Relaxed point defects in La3SbO7 (Cmcm)

Each is one defect in a periodic cell, named by the atoms that it adds and removes. Nearby atoms may have rearranged, and its site needn't be the most stable one. Unless it was free, the lattice is the bulk crystal's, which may come from another functional.

One O vacancy (La18O41Sb6, charge +2), loosely relaxed in r2SCAN:
65
Lattice="5.5898 -3.8094 7.7646 -5.5898 -3.8094 7.7646 0 -7.6188 -7.7646" pbc="T T T"
La -0.124 -7.876 -3.926
O 1.426 -7.649 -2.088
O -0.047 -3.22 -1.978
La -2.605 -9.919 -1.941
La 2.48 -9.795 -1.947
O -1.513 -7.855 -1.901
O 3.948 -8.65 -0.347
O -1.3 -5.26 -0.267
O 1.489 -5.081 -0.329
Sb -0.037 -11.415 -0.009
La 0.038 -7.544 -0.049
Sb 0.013 -3.786 -0.013
La 0.032 -0.083 0.003
O 1.282 -9.944 0.22
O -1.526 -10.141 0.286
O 4.074 -11.313 1.847
O 0.013 -11.968 1.944
La 2.984 -9.243 1.884
La -3.041 -9.087 1.852
O -1.359 -7.447 1.894
O 1.562 -7.396 1.922
La -2.451 -5.373 1.88
La 2.572 -5.295 1.931
O 0.035 -4.387 1.921
O -4.175 -11.149 2.079
O 1.393 -9.961 3.626
O 4.357 -6.022 3.606
O -1.423 -2.458 3.602
O 1.346 -2.398 3.606
O -1.405 -9.966 3.656
O -3.821 -7.45 3.756
Sb 0.009 -11.354 3.874
La 0.036 -7.624 3.871
Sb 5.443 -7.579 3.855
Sb -0.01 -3.838 3.879
O 1.37 -12.785 4.146
O -1.397 -5.256 4.108
O 1.402 -5.198 4.142
O -1.4 -12.74 4.162
O 4.368 -9.136 4.173
O -4.144 -4.074 5.692
O 0.095 -10.813 5.839
La 2.573 -9.868 5.848
O -1.412 -7.806 5.832
La -3.011 -6.12 5.847
O -0.053 -3.237 5.811
La -2.381 -9.929 5.942
O 1.533 -7.772 5.87
La 3.013 -5.958 5.854
O 4.096 -3.866 5.899
O 1.167 -13.022 7.509
O -1.372 -5.258 7.498
O 1.387 -5.16 7.511
Sb 0 -11.426 7.774
La -0.026 -7.503 7.784
O -1.165 -9.817 8.048
O 4.143 -6.295 8.028
O -4.262 -6.118 8.012
O 1.618 -10.356 8.13
O -0.172 -12.008 9.712
O -1.514 -7.313 9.726
La 2.513 -5.428 9.698
La -2.571 -5.239 9.702
O 1.433 -7.555 9.788
La -0.104 -7.307 11.694

One O vacancy (La18O41Sb6, charge +1, atomic moments summing to 0.7 μB), loosely relaxed in r2SCAN:
65
Lattice="5.5898 -3.8094 7.7646 -5.5898 -3.8094 7.7646 0 -7.6188 -7.7646" pbc="T T T"
La -0.114 -7.831 -3.928
Sb -0.023 -3.886 -3.887
O 1.42 -7.68 -2.085
La -2.61 -9.895 -1.937
La 2.479 -9.837 -1.94
O -1.501 -7.839 -1.903
O 0.042 -3.215 -1.916
O 3.878 -8.547 -0.391
O -1.304 -5.25 -0.26
O 1.489 -5.159 -0.269
Sb -0.046 -11.412 -0.008
La 0.046 -7.477 -0.035
Sb 0.038 -3.806 0.012
La 0.052 -0.135 0.013
O 1.255 -9.935 0.226
O -1.582 -10.189 0.307
O 4.075 -11.308 1.838
La -3.085 -9.057 1.845
O 0.003 -11.984 1.94
La 2.986 -9.223 1.904
O -1.35 -7.487 1.892
La -2.503 -5.411 1.936
O 0.061 -4.393 1.943
O 1.542 -7.392 1.951
La 2.625 -5.329 1.981
O -4.167 -11.154 2.064
O -3.815 -6.821 3.533
O 1.342 -9.966 3.609
O 4.39 -6.142 3.633
O -1.419 -2.448 3.602
O 1.33 -2.352 3.623
O -1.446 -10.005 3.662
Sb -0.008 -11.379 3.873
La 0.009 -7.668 3.873
Sb 0.006 -3.827 3.883
O 1.374 -12.795 4.13
O 4.087 -9.039 4.139
O -1.346 -5.252 4.131
O -1.389 -12.786 4.169
O 1.468 -5.132 4.175
O -4.128 -4.057 5.713
O 0.101 -10.83 5.833
La 2.559 -9.856 5.836
O -1.466 -7.841 5.806
La -3.019 -6.113 5.809
La 3.065 -6.029 5.824
O -0.071 -3.217 5.818
O 1.486 -7.765 5.89
O 4.111 -3.901 5.904
La -2.38 -9.989 5.975
O 1.131 -13.067 7.476
O -1.353 -5.28 7.494
O 1.403 -5.135 7.493
Sb 0.004 -11.44 7.77
La -0.05 -7.474 7.757
O 4.177 -6.284 8.039
O 1.669 -10.443 8.112
O -1.104 -9.787 8.06
O -4.221 -6.147 8.053
O -0.165 -12.077 9.658
O 1.427 -7.529 9.738
La 2.518 -5.424 9.677
La -2.562 -5.24 9.708
O -1.51 -7.321 9.755
La -0.078 -7.383 11.689

One La vacancy (La17O42Sb6, charge -3), loosely relaxed in r2SCAN:
65
Lattice="5.5898 -3.8094 7.7646 -5.5898 -3.8094 7.7646 0 -7.6188 -7.7646" pbc="T T T"
La -0.004 -7.684 -3.927
O -1.442 -7.814 -1.963
O 1.441 -7.811 -1.963
La -2.603 -9.862 -1.913
La 2.605 -9.857 -1.909
O 0.001 -3.27 -1.907
O -4.051 -8.643 -0.35
O 4.053 -8.645 -0.346
O -1.337 -5.416 -0.272
O 1.34 -5.415 -0.273
La -0.002 -7.611 -0.006
Sb 0 -3.957 0.009
O -1.398 -10.043 0.272
O 1.399 -10.044 0.272
O 0 -11.985 1.935
La -3.093 -9.177 1.912
La 3.094 -9.182 1.912
O -1.493 -7.438 1.945
O 1.493 -7.44 1.944
La -2.542 -5.32 1.944
La 2.542 -5.321 1.946
O 0.002 -4.511 1.964
O -3.945 -11.232 2.234
O 3.947 -11.234 2.231
O -1.366 -9.939 3.603
O 1.367 -9.939 3.605
O -4.197 -6.251 3.598
O 4.2 -6.249 3.599
O -1.398 -2.512 3.61
O 1.4 -2.51 3.611
Sb 0 -11.353 3.856
Sb -5.589 -7.619 3.881
La -0.001 -7.619 3.881
Sb 0.001 -3.885 3.906
O -1.399 -12.728 4.15
O 1.399 -12.726 4.152
O -4.199 -8.991 4.164
O 4.199 -8.989 4.163
O -1.366 -5.299 4.156
O 1.367 -5.299 4.159
O -3.946 -4.004 5.531
O 3.946 -4.006 5.531
O 0 -10.727 5.798
La -2.539 -9.917 5.819
La 2.543 -9.917 5.819
O -1.495 -7.796 5.817
O 1.493 -7.798 5.816
La -3.094 -6.052 5.848
La 3.095 -6.059 5.849
O 0.002 -3.253 5.827
O -1.398 -5.194 7.49
O 1.399 -5.196 7.491
Sb 0 -11.281 7.753
La 0.002 -7.627 7.766
Sb 0 -3.81 7.763
O -1.339 -9.823 8.036
O 1.338 -9.822 8.035
O -4.052 -6.593 8.107
O 4.051 -6.596 8.111
O 0 -11.969 9.669
O -1.439 -7.428 9.725
O 1.44 -7.426 9.725
La -2.603 -5.383 9.67
La 2.603 -5.381 9.675
La 0.003 -7.556 11.692

One Sb vacancy (La18O42Sb5, charge -5), loosely relaxed in r2SCAN:
65
Lattice="5.5898 -3.8094 7.7646 -5.5898 -3.8094 7.7646 0 -7.6188 -7.7646" pbc="T T T"
Sb 0.003 -3.874 -3.859
La 0.001 -7.444 -3.839
La -2.526 -9.945 -1.908
La 2.531 -9.946 -1.909
O -1.474 -7.83 -1.941
O 1.478 -7.831 -1.941
O 0.003 -3.229 -1.917
O -4.007 -9.415 -0.271
O 4.013 -9.414 -0.272
O -1.328 -5.323 -0.282
O 1.33 -5.326 -0.282
Sb 0.002 -11.344 0.008
La 0.002 -7.617 -0.002
Sb 0.002 -3.892 -0.014
O -1.326 -9.911 0.276
O 1.333 -9.914 0.276
O 0.001 -12.006 1.912
La -3.186 -9.056 1.855
La 3.191 -9.058 1.856
O -1.474 -7.405 1.936
O 1.48 -7.405 1.936
La -2.527 -5.29 1.903
La 2.53 -5.289 1.903
O -4.124 -11.232 2.022
O 4.129 -11.234 2.022
O 0.003 -4.44 1.951
O -1.414 -9.996 3.461
O 1.419 -9.997 3.461
O -4.185 -6.27 3.624
O 4.192 -6.27 3.624
O -1.4 -2.454 3.55
O 1.399 -2.448 3.552
La 0.002 -7.792 3.833
Sb 0.002 -11.36 3.853
Sb 0.002 -3.809 3.88
O -1.401 -12.773 4.135
O 1.403 -12.775 4.135
O -1.396 -5.17 4.207
O 1.404 -5.165 4.209
O -4.171 -9.048 4.298
O 4.175 -9.047 4.298
O 0.003 -10.671 5.662
O -1.461 -7.812 5.736
O 1.465 -7.811 5.735
O -4.13 -4.049 5.74
O 4.134 -4.049 5.74
La -3.03 -6.107 5.815
La 3.036 -6.108 5.814
O 0.002 -3.178 5.808
La -2.398 -9.987 5.905
La 2.403 -9.986 5.905
O -1.48 -5.005 7.453
O 1.48 -5.009 7.453
La 0.001 -14.848 7.716
La 0.005 -8.003 7.806
O -1.578 -9.627 8.031
O 1.582 -9.629 8.031
O -4.105 -6.424 8.071
O 4.112 -6.421 8.072
La -2.556 -5.319 9.71
La 2.558 -5.318 9.71
O -1.455 -7.377 9.785
O 1.459 -7.376 9.785
O 0.002 -12.183 9.861
La 0.002 -7.617 11.645

One Sb vacancy (La18O42Sb5, charge -4, atomic moments summing to 0.9 μB), loosely relaxed in r2SCAN:
65
Lattice="5.5898 -3.8094 7.7646 -5.5898 -3.8094 7.7646 0 -7.6188 -7.7646" pbc="T T T"
Sb 0.003 -3.875 -3.857
La 0.002 -7.454 -3.849
La -2.519 -9.946 -1.932
La 2.524 -9.948 -1.933
O -1.474 -7.832 -1.944
O 1.479 -7.833 -1.943
O 0.004 -3.23 -1.917
O -4.016 -9.398 -0.264
O 4.021 -9.401 -0.264
O -1.329 -5.323 -0.278
O 1.333 -5.325 -0.278
Sb 0.002 -11.354 0.003
La 0.002 -7.618 -0.001
Sb 0.003 -3.882 -0.008
O -1.329 -9.912 0.273
O 1.334 -9.914 0.273
O 0.001 -12.006 1.912
La -3.18 -9.055 1.878
La 3.184 -9.057 1.879
O -1.475 -7.403 1.938
O 1.48 -7.403 1.939
La -2.519 -5.289 1.928
La 2.523 -5.288 1.928
O -4.121 -11.23 2.012
O 4.127 -11.232 2.013
O 0.003 -4.443 1.952
O -1.414 -9.994 3.465
O 1.419 -9.996 3.464
O -4.186 -6.274 3.618
O 4.192 -6.273 3.618
O -1.401 -2.454 3.55
O 1.399 -2.447 3.551
La 0.002 -7.781 3.842
Sb 0.002 -11.36 3.85
Sb 0.002 -3.809 3.88
O -1.401 -12.77 4.141
O 1.402 -12.771 4.141
O -1.395 -5.171 4.209
O 1.405 -5.164 4.21
O -4.171 -9.051 4.294
O 4.175 -9.049 4.294
O 0.002 -10.657 5.662
O -1.464 -7.814 5.746
O 1.468 -7.813 5.744
O -4.129 -4.041 5.748
O 4.135 -4.042 5.748
La -3.033 -6.107 5.815
La 3.04 -6.108 5.814
O 0.002 -3.175 5.808
La -2.405 -9.989 5.88
La 2.41 -9.989 5.879
O -1.479 -5.008 7.451
O 1.481 -5.011 7.451
La 0.001 -14.883 7.726
La 0.003 -7.965 7.795
O -1.568 -9.644 8.023
O 1.572 -9.641 8.022
O -4.105 -6.42 8.073
O 4.112 -6.418 8.074
La -2.553 -5.319 9.709
La 2.555 -5.317 9.71
O -1.455 -7.384 9.777
O 1.46 -7.384 9.776
O 0.002 -12.197 9.861
La 0.003 -7.615 11.645

One interstitial O atom (La18O43Sb6, charge -2), loosely relaxed in r2SCAN:
67
Lattice="5.5898 -3.8094 7.7646 -5.5898 -3.8094 7.7646 0 -7.6188 -7.7646" pbc="T T T"
La -0.082 -7.568 -3.94
O 1.35 -7.764 -2.222
O -0.073 -3.141 -1.953
La -2.539 -9.876 -1.934
La 2.548 -9.735 -1.882
O -1.484 -7.803 -1.926
O -1.349 -5.157 -0.274
O 1.443 -4.941 -0.326
O -4.121 -9.095 -0.235
La 0.106 -7.653 0.041
Sb -0.033 -3.707 0.006
O 2.399 -7.452 0.123
O 1.343 -10.066 0.286
O -1.4 -10.04 0.291
O 4.081 -11.225 1.84
La 2.57 -5.555 1.82
O -0.065 -12.041 1.947
La 2.998 -9.088 1.856
La -2.512 -5.336 1.925
O 0.015 -4.346 1.932
O -4.128 -11.203 1.964
La -3.003 -9.14 1.969
O -1.446 -7.41 1.964
O 1.374 -7.483 2.396
O 1.516 -10.227 3.594
O 4.184 -6.224 3.583
O -4.228 -6.149 3.611
O -1.412 -2.42 3.593
O 1.363 -2.369 3.64
O -1.328 -10.001 3.671
Sb 0.01 -11.45 3.897
Sb 0.015 -3.791 3.882
La -0.113 -7.586 4.001
O 1.311 -12.951 4.139
O 4.231 -9.004 4.135
O -1.436 -12.778 4.179
O -4.144 -8.893 4.181
O -1.379 -5.206 4.165
O 1.41 -5.146 4.157
O 0.105 -10.88 5.834
La 2.605 -9.834 5.816
La -3.118 -6.09 5.845
La 2.997 -6.01 5.785
O -4.131 -3.983 5.79
O 4.062 -3.935 5.807
O -0.036 -3.23 5.836
O -1.539 -7.779 5.947
O 1.445 -7.783 5.893
La -2.578 -9.927 5.969
O -1.172 -12.924 7.462
O -1.441 -5.213 7.509
O 1.343 -5.214 7.507
La 0.009 -15.144 7.741
Sb 0.123 -11.439 7.771
La -0.042 -7.554 7.798
Sb -0.044 -3.827 7.771
O -1.008 -9.827 8.047
O 4.106 -6.204 8.037
O -4.311 -6.044 8.033
O 1.662 -10.23 8.059
O 0.02 -11.996 9.71
O -1.555 -7.452 9.737
O 1.443 -7.436 9.709
La -2.617 -5.379 9.745
La 2.511 -5.315 9.718
Sb 0.001 -11.393 11.643
La -0.034 -7.615 11.649

One interstitial O atom (La18O43Sb6, charge -1, atomic moments summing to 0.9 μB), loosely relaxed in r2SCAN:
67
Lattice="5.5898 -3.8094 7.7646 -5.5898 -3.8094 7.7646 0 -7.6188 -7.7646" pbc="T T T"
La -0.036 -7.601 -3.917
O 1.391 -7.754 -2.082
La -2.558 -9.912 -1.974
O -1.508 -7.842 -1.983
La 2.541 -9.805 -1.933
O -0.147 -3.175 -1.945
O 1.729 -4.592 -0.387
O -1.073 -5.398 -0.269
O -4.165 -9.096 -0.234
La -0.052 -7.766 0.029
Sb -0.003 -3.74 0.005
O 1.369 -10.094 0.27
O -1.395 -10.012 0.272
O 1.085 -2.085 0.281
O 2.252 -7.331 0.407
O 4.126 -11.268 1.828
O -0.103 -12.021 1.942
La 3.027 -9.166 1.882
La 2.583 -5.448 1.886
La -2.471 -5.286 1.885
O 0.138 -4.366 1.927
O -4.098 -11.178 2.011
La -3.023 -9.119 1.999
O -1.484 -7.402 1.985
O 1.325 -7.504 2.255
O 1.556 -10.27 3.562
O -4.235 -6.158 3.637
O 4.163 -6.238 3.581
O -1.418 -2.453 3.566
O -1.296 -9.95 3.698
O 1.35 -2.352 3.651
Sb 0.009 -11.444 3.893
Sb 0.013 -3.8 3.878
La -0.112 -7.526 3.995
O 1.277 -12.984 4.12
O 4.236 -9.03 4.103
O -1.365 -5.22 4.126
O -1.474 -12.728 4.18
O -4.159 -8.909 4.206
O 1.423 -5.145 4.17
O 0.183 -10.867 5.818
La 2.623 -9.834 5.789
La 3.001 -6.013 5.814
O -4.122 -4.005 5.787
O -0.045 -3.236 5.828
La -2.555 -9.885 5.943
O -1.473 -7.768 5.862
O 1.468 -7.79 5.866
La -3.159 -6.148 5.9
O 4.1 -3.946 5.867
O -1.291 -12.758 7.431
O -1.472 -5.199 7.5
O 1.32 -5.236 7.513
La 0.053 -15.05 7.74
Sb 0.124 -11.398 7.757
La -0.024 -7.557 7.791
Sb -0.051 -3.831 7.768
O 1.658 -10.179 8.045
O -1.057 -9.821 7.991
O 3.913 -6.563 8.096
O 0.024 -11.98 9.696
O 1.419 -7.457 9.719
O -1.532 -7.427 9.737
La -2.62 -5.365 9.73
La 2.499 -5.337 9.72
Sb -0.009 -11.397 11.64
La -0.005 -7.654 11.64

One interstitial La atom (La19O42Sb6, charge +3), loosely relaxed in r2SCAN:
67
Lattice="5.5898 -3.8094 7.7646 -5.5898 -3.8094 7.7646 0 -7.6188 -7.7646" pbc="T T T"
La -0.002 -7.665 -3.86
Sb -0.001 -4.094 -3.772
O 0 -3.271 -1.97
La -2.483 -9.888 -1.909
La 2.484 -9.888 -1.908
O -1.491 -7.798 -1.898
O 1.492 -7.797 -1.899
O -4.22 -9.256 -0.301
O 4.221 -9.255 -0.3
O -1.379 -5.179 -0.258
O 1.381 -5.176 -0.259
Sb 0 -11.273 0.049
La 0 -7.628 -0.007
Sb 0 -3.776 -0.024
La -0.002 -0.059 0.033
O -1.379 -9.909 0.314
O 1.38 -9.91 0.314
O -0.001 -11.982 1.943
O -4.108 -11.254 1.939
O 4.107 -11.253 1.939
La -3.058 -9.111 1.945
La 3.057 -9.111 1.946
O -1.444 -7.387 1.971
O 1.443 -7.387 1.969
La -2.312 -5.293 1.952
La 2.309 -5.294 1.953
O 0 -4.311 1.95
O -1.373 -9.9 3.637
O 1.373 -9.901 3.637
O -4.152 -6.534 3.56
O 4.152 -6.533 3.559
O -1.396 -2.391 3.607
O 1.398 -2.392 3.608
Sb 0 -11.288 3.846
La 0.002 -7.687 3.874
Sb 0 -3.753 3.933
O -1.409 -12.678 4.169
O 1.407 -12.679 4.169
O -4.21 -9.241 4.185
O 4.208 -9.24 4.184
O -1.384 -5.147 4.174
O 1.382 -5.148 4.176
O 4.144 -3.951 5.73
O -4.145 -3.95 5.73
O 0 -10.86 5.826
La -3.104 -6.016 5.754
La 3.106 -6.019 5.754
La -2.536 -9.871 5.862
La 2.538 -9.871 5.862
O -1.482 -7.718 5.872
O 1.482 -7.718 5.874
O 0 -3.126 5.853
La 0 -6.996 7.514
O -1.411 -5.037 7.458
O 1.41 -5.038 7.457
Sb 0 -11.71 7.621
O -4.2 -6.197 7.992
O 4.198 -6.198 7.993
O -1.445 -10.359 8.074
O 1.443 -10.357 8.071
O 0.001 -12.073 9.702
La 0 -9.417 9.685
O -1.441 -7.506 9.683
O 1.439 -7.505 9.683
La -2.607 -5.347 9.7
La 2.606 -5.345 9.7
La -0.002 -7.01 11.856

One interstitial Sb atom (La18O42Sb7, charge +5), loosely relaxed in r2SCAN:
67
Lattice="5.5898 -3.8094 7.7646 -5.5898 -3.8094 7.7646 0 -7.6188 -7.7646" pbc="T T T"
La -0.025 -7.696 -3.854
Sb -0.023 -4.04 -3.819
O -0.031 -3.209 -2.026
La -2.492 -9.886 -1.902
La 2.451 -9.874 -1.898
O -1.499 -7.786 -1.929
O 1.457 -7.78 -1.934
O -4.173 -9.092 -0.286
O 4.146 -9.109 -0.282
O -1.407 -5.179 -0.297
O 1.354 -5.182 -0.293
Sb -0.027 -3.784 -0.061
Sb -0.02 -11.342 0.046
La -0.022 -7.659 -0.031
La -0.024 -0.103 0.059
O -1.393 -9.965 0.307
O 1.351 -9.963 0.31
O 4.051 -11.308 1.949
La -3.034 -9.189 1.947
La 2.994 -9.181 1.946
O -1.49 -7.412 1.949
O 1.443 -7.414 1.943
La -2.309 -5.317 1.931
La 2.242 -5.311 1.939
O -0.037 -4.303 1.928
O -0.016 -12.032 1.954
O -4.103 -11.314 1.952
O -4.358 -6.309 3.359
O 4.291 -6.329 3.353
O -1.398 -2.378 3.609
O 1.407 -2.449 3.6
O -1.393 -9.951 3.658
O 1.348 -9.944 3.66
La -0.017 -7.728 3.849
Sb -0.021 -11.34 3.871
Sb -0.027 -3.777 3.927
O -1.424 -12.735 4.172
O 1.385 -12.732 4.173
O -4.161 -9.079 4.191
O 4.136 -9.108 4.186
O 1.327 -5.207 4.163
O -1.452 -5.129 4.17
La -3.116 -6.01 5.736
La 3.059 -6.011 5.737
O -1.519 -7.731 5.824
O 1.478 -7.743 5.831
O 4.111 -3.951 5.808
O -4.168 -3.948 5.822
O -0.023 -10.833 5.883
La -2.566 -9.868 5.864
La 2.525 -9.874 5.864
O -0.014 -3.172 5.851
La -0.023 -7.103 7.454
O -1.433 -5.12 7.473
O 1.391 -5.122 7.473
Sb -0.021 -11.651 7.683
O -4.213 -6.216 7.975
O 4.167 -6.207 7.972
O -1.293 -10.135 8.286
O 1.238 -10.126 8.286
O -0.017 -12.094 9.71
Sb -0.031 -9.396 9.701
O -1.286 -7.811 9.701
O 1.227 -7.804 9.699
La -2.634 -5.383 9.708
La 2.593 -5.383 9.708
La -0.02 -7.092 11.933

One interstitial Sb atom (La18O42Sb7, charge +3), loosely relaxed in r2SCAN:
67
Lattice="5.5898 -3.8094 7.7646 -5.5898 -3.8094 7.7646 0 -7.6188 -7.7646" pbc="T T T"
La 0.001 -7.711 -3.878
Sb -0.006 -4.105 -3.707
O 0.004 -3.249 -1.954
La -2.504 -9.901 -1.936
La 2.5 -9.896 -1.939
O -1.5 -7.803 -1.892
O 1.499 -7.794 -1.891
O -4.208 -9.224 -0.291
O 4.203 -9.233 -0.289
O -1.375 -5.164 -0.263
O 1.404 -5.147 -0.264
Sb -0.002 -11.319 0.024
La 0 -7.637 0.002
Sb 0.008 -3.764 -0.003
La -0.012 -0.076 0.009
O -1.386 -9.95 0.305
O 1.381 -9.948 0.302
O -0.001 -11.988 1.933
O -4.146 -11.21 1.934
O 4.126 -11.225 1.938
La -3.026 -9.12 1.945
La 3.019 -9.127 1.948
O -1.454 -7.382 1.969
O 1.451 -7.383 1.968
La -2.346 -5.259 1.95
La 2.375 -5.268 1.952
O 0.014 -4.313 1.951
O -4.207 -6.514 3.501
O 4.195 -6.528 3.518
O -1.373 -9.928 3.637
O 1.379 -9.932 3.642
O -1.394 -2.39 3.604
O 1.379 -2.362 3.61
Sb 0.001 -11.326 3.839
La 0.003 -7.663 3.89
Sb 0.005 -3.752 3.921
O -1.394 -12.714 4.166
O 1.389 -12.723 4.162
O -4.2 -9.224 4.184
O 4.202 -9.239 4.184
O -1.375 -5.155 4.165
O 1.404 -5.13 4.17
O -4.147 -3.97 5.715
O 4.139 -3.97 5.718
O 0.008 -10.852 5.821
La -3.063 -6.011 5.78
La 3.062 -6.015 5.784
O -0.001 -3.141 5.843
La -2.532 -9.865 5.863
La 2.543 -9.87 5.869
O -1.478 -7.742 5.877
O 1.48 -7.75 5.882
O -1.4 -5.091 7.457
O 1.395 -5.095 7.461
Sb -0.007 -11.717 7.577
La -0.007 -7.134 7.661
O -4.213 -6.16 7.986
O 4.204 -6.184 7.996
O -1.384 -10.326 8.133
O 1.377 -10.319 8.151
O -0.003 -11.899 9.709
Sb 0.014 -9.724 9.704
O -1.538 -7.387 9.675
O 1.523 -7.425 9.677
La -2.598 -5.299 9.699
La 2.59 -5.317 9.702
La -0.011 -7.14 11.723

One interstitial Sb atom (La18O42Sb7, charge +4, atomic moments summing to 0.9 μB), loosely relaxed in r2SCAN:
67
Lattice="5.5898 -3.8094 7.7646 -5.5898 -3.8094 7.7646 0 -7.6188 -7.7646" pbc="T T T"
La -0.027 -7.681 -3.864
Sb -0.024 -4.05 -3.819
O -0.03 -3.238 -2.009
La -2.499 -9.89 -1.908
La 2.46 -9.887 -1.903
O -1.499 -7.794 -1.916
O 1.456 -7.789 -1.921
O -4.195 -9.139 -0.29
O 4.163 -9.148 -0.288
O -1.408 -5.182 -0.283
O 1.356 -5.184 -0.279
Sb -0.021 -11.327 0.045
La -0.027 -7.648 -0.007
Sb -0.026 -3.786 -0.049
La -0.025 -0.078 0.052
O -1.397 -9.953 0.304
O 1.353 -9.95 0.305
O -4.107 -11.304 1.947
O 4.059 -11.296 1.943
La -3.05 -9.167 1.948
La 3.009 -9.164 1.947
O 1.438 -7.416 1.948
La -2.334 -5.322 1.937
La 2.269 -5.316 1.946
O -0.036 -4.313 1.934
O -0.018 -12.011 1.951
O -1.486 -7.415 1.958
O -4.291 -6.384 3.428
O 4.224 -6.403 3.422
O -1.4 -2.378 3.611
O 1.398 -2.435 3.603
O -1.395 -9.943 3.656
O 1.35 -9.937 3.658
La -0.015 -7.718 3.841
Sb -0.021 -11.332 3.869
Sb -0.027 -3.773 3.923
O -1.425 -12.725 4.171
O 1.385 -12.724 4.173
O 4.156 -9.153 4.189
O -4.185 -9.131 4.194
O 1.332 -5.195 4.164
O -1.445 -5.13 4.17
La -3.124 -6.019 5.74
La 3.068 -6.014 5.739
O -1.512 -7.73 5.828
O 1.471 -7.74 5.837
O -4.168 -3.952 5.798
O 4.116 -3.955 5.786
O -0.015 -3.162 5.85
O -0.022 -10.851 5.867
La -2.561 -9.871 5.87
La 2.521 -9.88 5.87
La -0.025 -7.08 7.482
O -1.432 -5.099 7.464
O 1.389 -5.102 7.466
Sb -0.02 -11.659 7.683
O -4.219 -6.212 7.978
O 4.171 -6.206 7.975
O -1.354 -10.201 8.221
O 1.3 -10.192 8.22
O -0.019 -12.125 9.709
Sb -0.032 -9.382 9.698
O -1.378 -7.657 9.689
O 1.325 -7.648 9.689
La -2.617 -5.394 9.703
La 2.579 -5.388 9.705
La -0.021 -7.081 11.898

One interstitial Sb atom (La18O42Sb7, charge +2, atomic moments summing to 0.9 μB), loosely relaxed in r2SCAN:
67
Lattice="5.5898 -3.8094 7.7646 -5.5898 -3.8094 7.7646 0 -7.6188 -7.7646" pbc="T T T"
La -0.001 -7.69 -3.857
Sb -0.005 -4.106 -3.659
La -2.503 -9.92 -1.952
La 2.497 -9.916 -1.95
O -1.51 -7.809 -1.878
O 1.504 -7.806 -1.878
O 0.001 -3.235 -1.925
O -4.155 -9.361 -0.308
O 4.152 -9.358 -0.306
O -1.377 -5.154 -0.257
O 1.394 -5.146 -0.258
Sb -0.003 -11.317 0.01
La 0 -7.628 0.012
Sb 0.005 -3.76 0.016
La 0.002 -0.09 0.001
O -1.385 -9.951 0.307
O 1.381 -9.954 0.306
O -0.003 -11.993 1.914
La -3.041 -9.099 1.939
La 3.038 -9.102 1.941
O -4.16 -11.193 1.963
O 4.154 -11.2 1.959
O -1.448 -7.371 1.976
O 1.446 -7.373 1.976
La -2.383 -5.236 1.951
La 2.401 -5.248 1.951
O 0.01 -4.316 1.955
O -4.198 -6.51 3.524
O 4.186 -6.524 3.535
O -1.394 -9.928 3.589
O 1.395 -9.929 3.591
O -1.385 -2.376 3.59
O 1.375 -2.358 3.597
Sb -0.001 -11.315 3.804
La 0 -7.653 3.884
Sb 0.003 -3.751 3.911
O -1.388 -12.721 4.154
O 1.384 -12.723 4.151
O -4.188 -9.223 4.236
O 4.189 -9.235 4.235
O -1.381 -5.146 4.177
O 1.399 -5.129 4.181
O 0 -10.787 5.736
O -4.143 -3.999 5.68
O 4.141 -3.997 5.686
La -3.056 -6.023 5.777
La 3.056 -6.025 5.782
O -0.002 -3.139 5.831
La -2.532 -9.872 5.883
La 2.531 -9.87 5.888
O -1.472 -7.755 5.883
O 1.472 -7.755 5.885
O -1.4 -5.089 7.449
Sb -0.004 -11.816 7.463
O 1.395 -5.092 7.451
La -0.002 -7.174 7.706
O -4.208 -6.159 7.999
O 4.208 -6.169 8.005
O -1.487 -10.258 8.203
O 1.492 -10.244 8.218
Sb 0.008 -9.823 9.647
O -1.557 -7.322 9.674
O 1.55 -7.332 9.674
La -2.596 -5.256 9.7
La 2.591 -5.262 9.699
O -0.001 -11.911 9.79
La -0.004 -7.196 11.661

O in place of one La atom (La17O43Sb6, charge +1), loosely relaxed in r2SCAN:
66
Lattice="5.5898 -3.8094 7.7646 -5.5898 -3.8094 7.7646 0 -7.6188 -7.7646" pbc="T T T"
La 0.066 -7.688 -3.866
O 1.445 -7.854 -1.996
O -1.449 -7.834 -1.994
La -2.625 -9.884 -1.891
La 2.522 -9.828 -1.943
O -0.071 -3.31 -1.892
O 3.979 -8.566 -0.382
O -1.324 -5.466 -0.257
O 1.336 -5.45 -0.267
La -0.037 -7.651 0.018
Sb -0.007 -3.985 0.017
O -1.408 -10.034 0.293
O 1.391 -10.04 0.25
O 1.518 -2.796 0.335
O 4.354 -11.33 1.136
O -0.028 -12.048 1.923
La -3.104 -9.16 1.922
La 3.031 -9.139 1.869
La -2.513 -5.327 1.943
La 2.554 -5.312 1.938
O 1.526 -7.471 1.985
O -1.48 -7.435 1.958
O 0.047 -4.51 1.994
O -3.992 -11.223 2.246
O 1.586 -10.266 3.501
O -1.271 -9.948 3.595
O -4.206 -6.252 3.597
O -1.421 -2.438 3.572
O 1.321 -2.332 3.638
O 4.206 -6.174 3.714
Sb 0.009 -11.438 3.851
La -0.061 -7.605 3.882
Sb 5.57 -7.622 3.881
Sb 0.007 -3.808 3.908
O 1.317 -12.922 4.122
O 4.203 -9.065 4.05
O -1.423 -12.803 4.191
O -4.208 -8.995 4.162
O -1.283 -5.293 4.167
O 1.566 -5.004 4.256
O -4.003 -4.025 5.522
O 0.052 -10.74 5.766
La -2.51 -9.916 5.813
La 2.555 -9.936 5.82
O -1.48 -7.806 5.802
O 1.525 -7.778 5.774
La -3.11 -6.083 5.842
O -0.026 -3.2 5.837
La 3.028 -6.112 5.893
O 4.339 -3.919 6.643
O 1.521 -12.456 7.427
O -1.415 -5.204 7.467
O 1.386 -5.213 7.51
Sb -0.005 -11.265 7.742
La -0.035 -7.596 7.742
Sb -0.028 -3.814 7.762
O 5.126 -3.818 7.765
O -1.324 -9.785 8.014
O 1.336 -9.8 8.026
O 3.972 -6.689 8.143
O -0.07 -11.934 9.654
La -2.622 -5.366 9.655
La 2.517 -5.415 9.704
O -1.449 -7.415 9.751
O 1.444 -7.392 9.757
La 0.068 -7.557 11.627
